Relaxed crystal structures

BiHg4Se2Cl5 (P21/c), relaxed in r2SCAN+rVV10:
{"group": "P2_1/c", "cell": {"a": 9.501, "b": 10.286, "c": 16.526, "beta": 121.13}, "sites": [["Bi", "4e", 0.0163, -0.0001, 0.2621], ["Hg", "4e", 0.1414, 0.2493, 0.5471], ["Hg", "4e", 0.1753, 0.7508, 0.0517], ["Hg", "4e", 0.4742, 0.2378, 0.4866], ["Hg", "4e", 0.4908, 0.0083, 0.1475], ["Se", "4e", 0.458, 0.2514, 0.132], ["Se", "4e", 0.4924, 0.7364, 0.6525], ["Cl", "4e", 0.073, 0.2495, 0.3075], ["Cl", "4e", 0.1933, 0.5021, 0.1689], ["Cl", "4e", 0.2088, 0.006, 0.1893], ["Cl", "4e", 0.2431, 0.5485, 0.4133], ["Cl", "4e", 0.2678, 0.529, 0.9435]]}

BiHg4S2Cl5 (P21), relaxed in r2SCAN+rVV10:
{"group": "P2_1", "cell": {"a": 7.999, "b": 10.413, "c": 8.72, "beta": 112.01}, "sites": [["Bi", "2a", 0.0024, 0, 0.0097], ["Hg", "2a", -0.0009, 0.2462, 0.5245], ["Hg", "2a", 0.3118, 0.0002, 0.5176], ["Hg", "2a", 0.4259, 0.748, 0.8246], ["Hg", "2a", 0.4497, 0.2402, 0.8572], ["S", "2a", 0.3107, 0.7686, 0.518], ["S", "2a", 0.3044, 0.2293, 0.5517], ["Cl", "2a", 0.0225, 0.2504, 0.9244], ["Cl", "2a", 0.0913, 0.9557, 0.7512], ["Cl", "2a", 0.1068, 0.5256, 0.7269], ["Cl", "2a", 0.3416, 0.4968, 0.1911], ["Cl", "2a", 0.3646, -0.0004, 0.2046]]}

Hg3OCl4 (P213), relaxed in r2SCAN+rVV10:
{"group": "P2_13", "cell": {"a": 9.187}, "sites": [["Hg", "12b", 0.0183, 0.2666, 0.426], ["O", "4a", 0.9273, 0.9273, 0.9273], ["Cl", "4a", 0.3219, 0.3219, 0.3219], ["Cl", "12b", 0.0557, 0.5813, 0.2282]]}

Hg3TeI4 (Cc), relaxed in r2SCAN+rVV10:
{"group": "Cc", "cell": {"a": 15.356, "b": 7.64, "c": 11.595, "beta": 112.89}, "sites": [["Hg", "4a", 0, 0.1968, 0], ["Hg", "4a", 0.171, 0.163, 0.3566], ["Hg", "4a", 0.2739, 0.2909, 0.1025], ["Te", "4a", 0.1344, 0.4045, 0.1705], ["I", "4a", 0.254, 0.1655, 0.8621], ["I", "4a", 0.339, 0.3287, 0.5689], ["I", "4a", 0.4506, 0.1525, 0.2555], ["I", "4a", 0.5374, 0.3376, 0.9707]]}

Hg3TeI4 (I-4m2), relaxed in r2SCAN+rVV10:
{"group": "I-4m2", "cell": {"a": 4.476, "c": 31.451}, "sites": [["Te", "2a", 0, 0, 0], ["Hg", "4f", 0, 0.5, 0.0529], ["Hg", "2c", 0, 0.5, 0.25], ["I", "4e", 0, 0, 0.6089], ["I", "4e", 0, 0, 0.1951]]}

HgTeI (C2/m), relaxed in r2SCAN+rVV10:
{"group": "C2/m", "cell": {"a": 12.761, "b": 4.539, "c": 7.672, "beta": 96.84}, "sites": [["Hg", "4i", 0.0763, 0, 0.283], ["Te", "4i", 0.3959, 0, 0.9192], ["I", "4i", 0.1496, 0, 0.6473]]}
